Relaxed structures from a DFT study of an O vacancy near the interface of amorphous HfO2 on amorphous InGa3Zn2O8

They can include metastable forms and reference structures, such as a clean host or a free molecule. Learned potentials proposed many of the starting structures, and made any amorphous part.

A periodic cell (Ga30Hf40In10O159Zn20, charge -2), relaxed in r2SCAN:
259
Lattice="11 0 0 0 11 0 0 0 25.96" pbc="T T T"
Ga 0.836 4.828 0.218
O 0.599 1.309 0.341
O 4.262 0.006 0.645
Ga 1.811 9.342 0.554
O 4.508 5.731 0.708
O 0.571 7.999 0.753
O 3.465 8.462 0.888
O 10.25 5.827 0.959
Zn 4.776 1.893 1.051
In 9.675 2.434 1.075
O 7.668 9.966 1.316
O 1.825 5.524 1.671
O 7.16 5.848 1.721
Zn 7.278 0.843 1.762
Zn 7.049 7.997 1.817
In 9.764 9.838 1.835
O 1.018 10.35 1.915
Ga 1.374 1.28 2.091
O 6.297 2.646 2.108
Zn 5.699 4.571 2.14
Ga 4.475 9.79 2.09
O 3.14 2.018 2.211
O 0.597 3.082 2.269
Ga 0.506 6.797 2.261
O 9.012 7.789 2.329
O 9.295 0.892 2.496
In 3.46 6.788 2.478
Zn 2.58 3.859 2.644
Ga 8.864 5.704 2.552
O 9.031 3.775 2.711
O 5.214 8.089 2.868
O 5.713 0.075 2.994
O 1.702 7.894 3.113
O 4.184 4.891 3.359
O 3.295 10.156 3.459
O 10.601 5.857 3.582
Zn 7.56 2.822 3.671
Ga 10.896 4.041 3.708
Zn 3.977 0.963 3.774
Ga 1.471 9.674 3.767
O 1.113 0.842 3.993
O 10.335 9.642 3.959
O 8.162 6.101 4.314
In 9.072 7.992 4.538
Ga 6.653 10.666 4.514
In 10.023 0.723 4.588
O 1.871 4.114 4.577
Ga 5.45 7.926 4.737
O 7.096 8.908 4.668
O 3.368 6.868 4.861
O 7.925 1.011 4.973
O 6.532 3.627 5.05
O 10.393 2.915 5.083
Ga 3.452 5.052 5.16
O 3.715 1.834 5.414
In 1.711 2.173 5.552
Ga 7.18 5.231 5.563
O 1.602 9.306 5.613
O 5.825 6.447 5.732
O 5.78 0.139 6.073
Ga 2.733 8.008 6.142
Zn 5.06 2.942 6.185
O 4.536 8.696 6.333
O 9.697 8.029 6.513
O 10.716 0.365 6.597
Ga 7.316 1.036 6.809
Ga 10.335 3.547 6.842
Zn 0.044 9.409 6.77
O 3.998 4.505 6.854
O 10.537 5.314 7.152
Ga 4.489 10.412 7.233
O 7.937 5.21 7.272
O 0.987 2.86 7.357
Zn 5.622 7.302 7.429
O 6.275 2.338 7.591
O 9.069 2.426 7.611
Ga 9.113 6.673 7.617
O 2.087 7.405 7.749
O 8.26 10.828 7.883
Ga 9.876 0.761 8.202
Zn 0.945 5.883 8.252
O 7.386 7.658 8.251
In 7.647 3.633 8.688
O 0.586 9.777 8.674
Ga 2.439 10.359 8.694
O 5.731 10.362 8.67
Ga 4.185 4.662 8.804
O 4.562 6.654 8.915
Ga 7.442 9.429 8.887
Zn 1.803 2.59 8.989
O 3.794 2.843 9.149
Zn 5.478 1.484 9.2
O 10.221 6.882 9.207
Ga 2.865 7.394 9.499
O 2.389 5.432 9.598
O 5.997 4.61 9.66
O 3.427 9.152 9.804
O 2.047 0.747 9.866
Ga 10.805 8.684 9.969
O 9.951 1.029 10.057
O 7.205 2.021 10.082
O 9.016 9.307 10.126
In 6.348 6.65 10.195
O 8.891 4.141 10.463
O 6.486 8.828 10.533
O 1.317 7.72 10.639
Ga 9.594 5.858 10.669
Ga 4.913 9.89 10.71
O 1.187 3.086 10.769
O 4.907 0.723 10.867
Ga 8.336 0.907 11.011
Zn 0.581 0.398 11.051
In 3.329 1.979 11.193
O 8.182 6.829 11.207
Ga 1.871 4.775 11.382
Zn 7.218 3.448 11.531
O 3.568 4.014 11.702
O 0.014 5.282 11.689
Ga 8.038 8.765 11.69
O 5.111 6.698 11.904
O 0.168 9.61 11.866
In 10.281 3.109 11.967
O 7.791 10.644 12.231
O 8.333 2.08 12.518
Ga 4.76 5.063 12.518
Ga 1.162 8.033 12.498
O 4.675 9.436 12.474
O 0.009 1.269 12.768
O 2.813 0.913 12.921
O 2.148 6.309 12.852
O 6.267 4.125 12.98
Zn 5.766 8.05 13.223
O 1.325 3.701 13.347
O 10.633 7.385 13.418
O 7.667 8.229 13.401
Zn 10.381 10.432 13.424
Zn 3.487 10.217 13.629
O 9.745 4.16 13.807
Hf 0.287 5.489 13.857
Hf 7.434 0.781 14.068
Hf 1.552 1.911 14.077
O 2.147 8.614 14.07
O 4.323 5.216 14.383
Zn 8.971 7.433 14.549
O 5.735 2.001 14.689
Hf 3.204 6.898 14.704
O 8.952 10.668 14.732
Hf 5.773 3.996 15.021
O 4.949 7.911 14.992
O 0.551 10.794 15.054
O 8.467 2.117 15.342
O 6.148 10.598 15.295
O 1.684 5.647 15.376
O 3.024 2.4 15.497
O 3.336 10.552 15.541
O 7.354 5.049 15.584
O 10.094 5.938 15.61
O 0.38 2.2 15.741
Hf 9.16 4.066 15.788
Hf 9.949 0.834 16.105
Hf 4.616 0.98 16.102
Hf 1.594 9.451 16.13
O 7.961 7.87 16.164
Hf 6.177 8.845 16.432
O 2.711 7.651 16.606
O 0.006 8.107 16.697
O 5.43 3.913 17.017
Hf 1.829 2.979 17.132
O 10.968 4.11 17.058
Hf 0.697 6.203 17.07
O 10.116 10.372 17.506
O 5.946 1.182 17.619
O 5.483 7.158 17.563
O 8.45 4.253 17.706
Hf 9.144 8.481 17.741
Hf 6.857 5.602 17.79
O 9.514 1.816 17.89
O 3.499 1.874 17.893
O 7.5 9.68 17.919
O 2.165 10.087 17.882
O 2.193 4.811 18.013
O 4.956 9.68 17.954
Hf 3.689 8.061 18.433
O 1.042 1.766 18.538
O 8.243 6.827 18.674
Hf 5.277 2.826 18.797
Hf 10.053 3.631 18.889
O 10.754 5.758 18.896
O 1.656 7.504 18.983
Hf 6.401 10.918 19.226
Hf 10.066 0.401 19.257
Hf 2.667 0.493 19.308
O 6.074 4.753 19.41
O 10.137 8.428 19.545
O 3.832 6.439 19.68
O 6.914 2.078 19.794
Hf 1.777 5.61 19.913
O 4.619 0.914 19.99
O 3.244 9.401 20.097
O 8.357 10.796 20.127
O 8.846 4.506 20.249
O 0.778 10.77 20.163
O 0.721 3.892 20.31
O 4.186 3.43 20.431
Hf 9.461 6.484 20.434
O 9.851 2.069 20.469
Hf 0.973 8.757 20.516
O 6.137 9.741 20.955
O 2.345 1.611 21.119
Hf 4.731 5.308 21.185
Hf 7.608 3.243 21.282
O 0.407 6.777 21.26
O 8.05 7.675 21.299
Hf 0.542 2.299 21.538
O 2.645 5.567 21.743
Hf 8.111 9.614 21.813
Hf 4.358 9.034 21.87
O 10.274 9.474 21.923
Hf 4.192 2 22.001
O 6.632 4.885 21.972
O 5.293 7.169 22.01
O 2.275 8.416 22.159
O 9.136 5.701 22.437
O 6.21 2.123 22.489
O 4.191 10.954 22.51
O 4.234 3.965 22.906
Hf 7.241 6.659 22.935
O 8.667 2.831 22.956
O 0.441 3.487 23.124
Hf 1.615 6.734 23.082
O 0.417 0.929 23.218
O 7.242 8.672 23.501
O 8.673 10.75 23.483
Hf 10.665 10.137 23.744
Hf 9.606 4.404 23.907
O 0.284 8.172 23.934
O 3.137 1.706 24.002
O 4.287 8.918 24.009
Hf 7.072 2.177 24.407
O 5.801 5.944 24.45
O 3.107 6.356 24.384
O 0.301 5.773 24.521
O 6.048 0.284 24.648
Hf 3.895 10.854 24.555
Hf 1.24 2.188 24.653
O 8.498 6.448 24.706
Hf 4.13 4.471 24.803
O 1.899 10.254 24.925
O 8.017 3.874 25.13
Hf 7.49 9.964 25.156
O 5.396 2.972 25.389
Hf 10.172 7.346 25.395
Hf 4.642 7.444 25.357
O 10.643 3.486 25.52
O 2.309 3.817 25.474
O 9.586 9.386 25.495
O 8.188 1.221 25.849
Zn 7.167 5.452 25.827
O 6.31 8.358 25.947

A periodic cell (Ga30Hf40In10O159Zn20, charge -1, net moment 1 μB), relaxed in r2SCAN:
259
Lattice="11 0 0 0 11 0 0 0 25.96" pbc="T T T"
O 6.297 8.364 0.004
Ga 0.84 4.833 0.208
O 0.593 1.31 0.356
Ga 1.805 9.345 0.56
O 4.268 0.003 0.657
O 4.508 5.736 0.73
O 0.533 8.032 0.787
O 3.455 8.46 0.899
Zn 4.774 1.892 1.041
O 10.249 5.833 0.965
In 9.689 2.428 1.079
O 7.676 9.964 1.323
O 1.822 5.526 1.671
O 7.162 5.84 1.723
Zn 7.274 0.84 1.751
Zn 7.048 7.992 1.816
In 9.769 9.83 1.828
O 1.021 10.355 1.931
Ga 1.378 1.28 2.098
O 6.29 2.642 2.122
Zn 5.688 4.572 2.116
Ga 4.475 9.784 2.091
O 3.143 2.018 2.214
O 0.601 3.077 2.287
Ga 0.506 6.795 2.264
O 8.999 7.786 2.346
O 9.299 0.889 2.503
Ga 8.866 5.701 2.549
In 3.46 6.784 2.474
Zn 2.576 3.859 2.639
O 9.033 3.769 2.713
O 5.213 8.087 2.874
O 5.722 0.07 2.997
O 1.705 7.886 3.122
O 4.184 4.882 3.362
O 3.302 10.155 3.466
O 10.6 5.855 3.586
Zn 7.556 2.835 3.664
Ga 10.895 4.042 3.713
Zn 3.986 0.961 3.769
Ga 1.478 9.668 3.767
O 1.115 0.842 4.005
O 10.326 9.64 3.957
O 8.166 6.09 4.319
In 9.068 7.985 4.535
Ga 6.654 10.658 4.514
In 10.024 0.721 4.581
O 1.867 4.12 4.583
Ga 5.446 7.918 4.739
O 7.095 8.902 4.676
O 3.38 6.867 4.859
O 7.929 0.997 4.972
O 10.392 2.912 5.085
O 6.55 3.615 5.066
Ga 3.453 5.051 5.156
O 3.719 1.856 5.393
In 1.718 2.178 5.545
Ga 7.184 5.227 5.569
O 1.601 9.301 5.61
O 5.83 6.441 5.734
O 5.773 0.145 6.06
Ga 2.735 8.005 6.139
Zn 5.064 2.939 6.192
O 4.538 8.694 6.329
O 9.703 8.008 6.501
O 10.698 0.346 6.583
Ga 7.314 1.029 6.805
Ga 10.337 3.532 6.847
O 3.998 4.503 6.845
Zn 0.043 9.394 6.766
O 10.539 5.294 7.17
Ga 4.492 10.409 7.226
O 7.945 5.201 7.273
O 0.98 2.82 7.354
Zn 5.623 7.301 7.429
O 6.28 2.331 7.589
O 9.065 2.413 7.603
Ga 9.111 6.667 7.62
O 2.083 7.401 7.74
O 8.257 10.816 7.867
Ga 9.873 0.744 8.192
O 7.39 7.654 8.239
Zn 0.936 5.888 8.268
In 7.65 3.625 8.692
O 0.577 9.779 8.665
Ga 2.433 10.361 8.689
O 5.734 10.363 8.653
Ga 4.184 4.664 8.801
O 4.558 6.654 8.906
Ga 7.438 9.424 8.882
Zn 1.81 2.595 8.987
O 3.797 2.845 9.137
Zn 5.48 1.485 9.201
O 10.217 6.883 9.204
Ga 2.861 7.393 9.492
O 5.997 4.616 9.629
O 2.389 5.431 9.592
O 3.429 9.151 9.782
O 2.046 0.749 9.857
O 9.953 1.016 10.038
Ga 10.802 8.693 9.975
O 7.205 2.022 10.084
O 9.009 9.306 10.116
In 6.34 6.646 10.196
O 8.889 4.145 10.451
O 6.478 8.826 10.52
O 1.315 7.721 10.629
Ga 9.591 5.86 10.671
Ga 4.905 9.886 10.71
O 1.187 3.089 10.759
O 4.898 0.718 10.854
Zn 0.585 0.402 11.048
Ga 8.345 0.908 11.007
In 3.327 1.979 11.194
O 8.176 6.832 11.194
Ga 1.872 4.775 11.389
Zn 7.236 3.445 11.544
O 3.573 4.014 11.687
O 0.009 5.28 11.684
Ga 8.029 8.77 11.684
O 5.107 6.693 11.898
O 0.162 9.606 11.852
In 10.293 3.114 11.979
O 7.783 10.648 12.219
O 8.355 2.08 12.509
Ga 4.759 5.059 12.521
Ga 1.162 8.027 12.493
O 4.667 9.426 12.467
O 0.015 1.264 12.756
O 2.146 6.302 12.841
O 2.814 0.91 12.916
O 6.268 4.123 12.975
Zn 5.764 8.045 13.222
O 1.318 3.695 13.336
O 10.628 7.382 13.406
O 7.665 8.228 13.392
Zn 10.389 10.43 13.421
Zn 3.488 10.213 13.63
O 9.74 4.165 13.806
Hf 0.285 5.49 13.859
Hf 7.434 0.778 14.07
Hf 1.554 1.905 14.081
O 2.144 8.61 14.061
O 4.323 5.215 14.38
Zn 8.968 7.432 14.547
O 5.736 2.002 14.69
Hf 3.205 6.9 14.705
O 8.957 10.668 14.724
Hf 5.776 3.997 15.025
O 4.95 7.911 14.989
O 0.561 10.804 15.046
O 8.465 2.116 15.338
O 6.153 10.598 15.29
O 1.685 5.647 15.373
O 3.021 2.397 15.495
O 3.338 10.549 15.539
O 7.358 5.048 15.585
O 10.095 5.938 15.609
O 0.374 2.209 15.736
Hf 9.163 4.064 15.792
Hf 9.95 0.837 16.102
Hf 4.616 0.979 16.103
Hf 1.592 9.453 16.132
O 7.963 7.871 16.162
Hf 6.179 8.845 16.432
O 2.712 7.655 16.603
O 0.007 8.107 16.695
O 5.43 3.918 17.018
Hf 1.829 2.983 17.132
O 10.969 4.114 17.062
Hf 0.698 6.204 17.071
O 10.123 10.373 17.501
O 5.948 1.186 17.618
O 5.485 7.162 17.562
O 8.452 4.256 17.71
Hf 9.146 8.483 17.739
Hf 6.859 5.606 17.792
O 9.515 1.819 17.887
O 3.499 1.876 17.891
O 7.504 9.684 17.915
O 2.165 10.088 17.883
O 2.194 4.813 18.015
O 4.957 9.685 17.952
Hf 3.692 8.064 18.432
O 1.043 1.772 18.54
O 8.245 6.831 18.677
Hf 5.277 2.83 18.796
Hf 10.054 3.634 18.892
O 10.757 5.76 18.902
O 1.658 7.506 18.985
Hf 6.401 10.92 19.221
Hf 10.064 0.403 19.255
Hf 2.666 0.496 19.308
O 6.076 4.756 19.413
O 10.138 8.431 19.546
O 3.835 6.443 19.68
O 6.912 2.081 19.798
Hf 1.779 5.612 19.915
O 4.618 0.918 19.993
O 3.246 9.404 20.098
O 8.355 10.797 20.128
O 0.776 10.774 20.165
O 0.723 3.894 20.32
O 8.85 4.511 20.257
O 4.186 3.433 20.431
Hf 9.462 6.489 20.436
O 9.853 2.07 20.467
Hf 0.974 8.761 20.512
O 6.135 9.741 20.952
O 2.346 1.607 21.125
Hf 4.734 5.311 21.179
Hf 7.608 3.245 21.282
O 0.406 6.782 21.266
O 8.051 7.679 21.308
Hf 0.544 2.297 21.537
O 2.65 5.574 21.746
Hf 8.103 9.619 21.813
Hf 4.359 9.037 21.868
O 10.266 9.477 21.929
Hf 4.195 1.999 21.996
O 6.632 4.889 21.977
O 5.291 7.171 22.017
O 2.276 8.424 22.162
O 6.212 2.127 22.5
O 9.135 5.706 22.452
O 4.2 10.955 22.519
O 4.231 3.962 22.907
Hf 7.236 6.663 22.936
O 8.674 2.823 22.954
O 0.447 3.48 23.134
Hf 1.617 6.743 23.078
O 0.418 0.928 23.226
O 7.22 8.681 23.503
O 8.663 10.754 23.492
Hf 10.655 10.143 23.743
Hf 9.616 4.394 23.895
O 0.293 8.182 23.948
O 3.141 1.708 24.014
O 4.282 8.919 24.017
Hf 7.077 2.185 24.409
O 3.099 6.352 24.399
O 0.302 5.778 24.524
O 5.79 5.945 24.46
Hf 3.901 10.857 24.559
O 6.055 0.294 24.672
Hf 1.244 2.182 24.659
O 8.483 6.491 24.719
Hf 4.127 4.469 24.794
O 1.906 10.268 24.945
O 8.015 3.893 25.111
Hf 7.485 9.954 25.155
O 5.399 2.981 25.405
Hf 10.172 7.347 25.392
Hf 4.633 7.445 25.356
O 10.644 3.49 25.529
O 2.311 3.814 25.485
O 9.582 9.395 25.505
Zn 7.172 5.465 25.823
O 8.193 1.249 25.876

A periodic cell (Ga30Hf40In10O159Zn20), relaxed in r2SCAN:
259
Lattice="11 0 0 0 11 0 0 0 25.96" pbc="T T T"
Ga 0.814 4.847 0.214
O 0.611 1.352 0.382
Ga 1.734 9.362 0.554
O 4.172 0.005 0.679
O 4.42 5.753 0.762
O 0.472 8.043 0.838
O 10.22 5.831 0.962
O 3.365 8.462 0.951
Zn 4.664 1.871 1.08
In 9.659 2.443 1.054
O 7.576 9.964 1.34
Zn 7.19 0.847 1.737
O 1.76 5.519 1.729
O 7.093 5.866 1.698
Zn 6.974 7.972 1.792
In 9.684 9.792 1.788
O 0.92 10.371 1.916
Zn 5.599 4.603 2.022
O 6.141 2.646 2.12
Ga 4.375 9.822 2.15
Ga 1.309 1.292 2.154
Ga 0.399 6.764 2.3
O 9.265 0.85 2.394
O 3.084 1.988 2.363
O 0.52 3.044 2.374
O 8.933 7.749 2.351
O 8.829 3.747 2.5
In 3.372 6.797 2.51
Ga 8.793 5.628 2.552
Zn 2.56 3.852 2.699
O 5.148 8.101 2.878
O 5.583 0.087 3.065
O 1.546 7.853 3.253
O 4.188 4.89 3.397
Zn 7.456 2.957 3.534
O 3.138 10.164 3.475
O 10.481 5.768 3.598
Ga 1.297 9.67 3.72
Ga 0.106 4.046 3.901
O 10.191 9.626 3.934
Zn 3.79 0.955 3.963
O 0.971 0.742 4.075
O 7.992 6.063 4.306
In 9.874 0.773 4.435
In 8.951 7.952 4.509
O 1.851 4.188 4.59
Ga 6.588 10.699 4.551
O 7.832 1.113 4.726
Ga 5.392 7.922 4.725
O 7.038 8.954 4.725
O 3.364 6.883 4.852
O 10.15 2.926 5.011
O 6.703 3.513 5.213
Ga 3.39 5.053 5.163
Ga 7.069 5.261 5.659
O 1.488 9.489 5.671
O 3.35 1.422 5.805
O 5.833 6.596 5.909
O 5.784 0.452 6.022
Ga 2.66 8.096 6.038
O 4.353 8.933 5.994
In 1.426 0.807 6.152
Ga 7.06 1.975 6.251
O 10.352 0.119 6.537
O 9.666 7.845 6.458
Ga 10.244 3.41 6.77
O 3.931 4.557 6.838
Zn 10.928 9.194 6.894
Zn 4.159 2.616 7.077
Ga 4.53 10.486 7.053
O 10.598 5.116 7.197
O 7.967 5.092 7.277
O 8.751 2.404 7.413
O 0.536 2.242 7.501
Zn 5.633 7.708 7.502
Ga 9.13 6.527 7.645
O 6.043 2.415 7.724
O 2.042 7.444 7.65
Ga 9.659 0.845 8.155
O 5.765 9.603 8.161
Zn 0.918 5.904 8.272
O 7.526 7.479 8.347
O 8.017 10.966 8.361
O 0.659 9.794 8.641
In 7.492 3.663 8.8
Ga 4.107 4.856 8.777
Ga 2.524 10.432 8.751
Zn 6.296 0.865 8.929
O 3.514 3.023 8.931
O 4.54 6.792 8.867
Ga 7.579 9.261 8.895
Zn 1.553 2.665 9.019
O 10.263 6.818 9.163
Ga 2.824 7.454 9.428
O 5.846 4.685 9.633
O 2.381 5.529 9.583
O 3.396 9.178 9.846
O 2.106 0.846 9.871
O 10.012 1.076 10.002
Ga 10.897 8.792 10.027
O 4.942 0.518 10.209
O 7.222 2.076 10.222
In 6.355 6.665 10.177
O 9.114 9.22 10.181
O 8.826 4.204 10.452
O 6.54 8.869 10.507
O 1.316 7.743 10.615
O 1.038 3.238 10.726
Ga 9.587 5.899 10.667
Ga 4.916 9.775 10.747
In 3.669 1.997 10.877
Ga 8.446 0.934 11.008
Zn 0.67 0.537 11.077
O 8.165 6.837 11.243
Ga 1.872 4.825 11.404
O 3.6 4.016 11.553
Zn 7.395 3.489 11.723
O 10.993 5.387 11.712
Ga 8.073 8.778 11.72
O 0.291 9.708 11.832
O 5.143 6.731 11.896
In 10.375 3.141 12.052
O 7.839 10.681 12.204
Ga 4.781 5.059 12.446
O 8.534 2.07 12.538
Ga 1.228 8.088 12.485
O 4.805 9.557 12.523
O 3.146 1.117 12.742
O 0.271 1.325 12.844
O 2.165 6.365 12.795
O 6.189 4.038 13.003
O 1.412 3.846 13.286
Zn 5.803 8.048 13.253
O 10.687 7.512 13.441
O 7.693 8.287 13.424
Zn 10.517 10.48 13.428
Zn 3.518 10.324 13.598
O 9.771 4.215 13.79
Hf 0.271 5.588 13.846
Hf 1.92 2.109 13.973
O 2.261 8.67 14.008
Hf 7.554 0.764 14.099
O 4.281 5.254 14.275
Zn 9.042 7.572 14.575
Hf 3.235 6.933 14.675
O 9.04 10.664 14.742
O 5.919 1.981 14.751
O 4.987 7.915 14.995
Hf 5.561 3.933 15.078
O 0.509 10.594 15.092
O 8.673 2.115 15.316
O 1.686 5.711 15.332
O 6.222 10.573 15.306
O 3.396 2.666 15.403
O 3.285 10.727 15.467
O 7.218 4.975 15.586
O 10.069 5.969 15.595
O 0.795 2.022 15.679
Hf 9.065 4.126 15.748
Hf 10.128 0.844 16.084
Hf 4.748 0.94 16.115
Hf 1.653 9.416 16.142
O 7.998 7.862 16.173
Hf 6.216 8.82 16.456
O 2.785 7.659 16.594
O 0.048 8.085 16.727
O 10.98 4.031 16.941
Hf 0.679 6.162 17.046
Hf 1.956 2.996 17.102
O 5.394 3.953 17.099
O 10.098 10.367 17.502
O 6.039 1.194 17.644
O 5.514 7.164 17.597
O 8.472 4.252 17.695
O 3.564 1.818 17.812
Hf 6.846 5.57 17.818
Hf 9.174 8.47 17.752
O 9.623 1.799 17.872
O 4.95 9.718 17.892
O 2.202 10.086 17.878
O 2.183 4.834 17.983
O 7.502 9.633 17.964
Hf 3.707 8.064 18.444
O 1.156 1.853 18.539
O 8.25 6.807 18.688
Hf 5.299 2.807 18.831
Hf 10.111 3.612 18.848
O 10.763 5.733 18.865
O 1.678 7.516 18.998
Hf 6.41 10.902 19.235
Hf 10.038 0.371 19.266
Hf 2.674 0.51 19.282
O 6.131 4.711 19.473
O 10.137 8.419 19.561
O 3.846 6.407 19.66
O 6.928 2.065 19.835
Hf 1.785 5.619 19.908
O 4.62 0.926 19.982
O 3.273 9.394 20.101
O 0.781 10.763 20.113
O 8.339 10.79 20.146
O 8.895 4.478 20.245
O 0.743 3.901 20.318
O 9.895 2.054 20.436
O 4.162 3.43 20.425
Hf 9.449 6.468 20.43
Hf 0.973 8.762 20.511
O 6.12 9.732 20.957
O 2.343 1.577 21.133
Hf 4.716 5.307 21.194
Hf 7.598 3.284 21.275
O 0.393 6.77 21.255
O 8.058 7.673 21.333
Hf 0.553 2.301 21.529
O 2.644 5.597 21.746
Hf 8.085 9.615 21.826
Hf 4.346 9.039 21.883
O 10.261 9.504 21.929
Hf 4.18 1.997 22.001
O 6.606 4.898 22.016
O 5.266 7.17 22.021
O 2.251 8.432 22.163
O 6.186 2.139 22.511
O 9.104 5.693 22.46
O 4.191 10.957 22.532
O 8.665 2.806 22.931
O 4.195 3.958 22.907
Hf 7.203 6.675 22.948
O 0.447 3.49 23.128
Hf 1.586 6.751 23.074
O 0.39 0.942 23.234
O 7.144 8.706 23.491
O 8.636 10.74 23.51
Hf 10.634 10.156 23.749
Hf 9.613 4.365 23.862
O 3.12 1.715 24.02
O 0.267 8.193 23.961
O 4.218 8.918 24.04
Hf 7.023 2.206 24.415
O 3.053 6.351 24.408
O 0.275 5.784 24.526
O 5.733 5.952 24.491
Hf 3.862 10.859 24.565
O 5.997 0.3 24.699
Hf 1.229 2.19 24.665
O 8.432 6.568 24.726
Hf 4.094 4.475 24.789
O 1.845 10.28 24.943
O 7.981 3.918 25.061
Hf 7.428 9.955 25.151
O 5.347 2.99 25.433
Hf 10.147 7.344 25.397
Hf 4.565 7.449 25.386
O 10.626 3.498 25.522
O 2.288 3.822 25.518
O 9.537 9.4 25.532
Zn 7.167 5.482 25.805
O 8.128 1.265 25.879
O 6.236 8.369 25.952
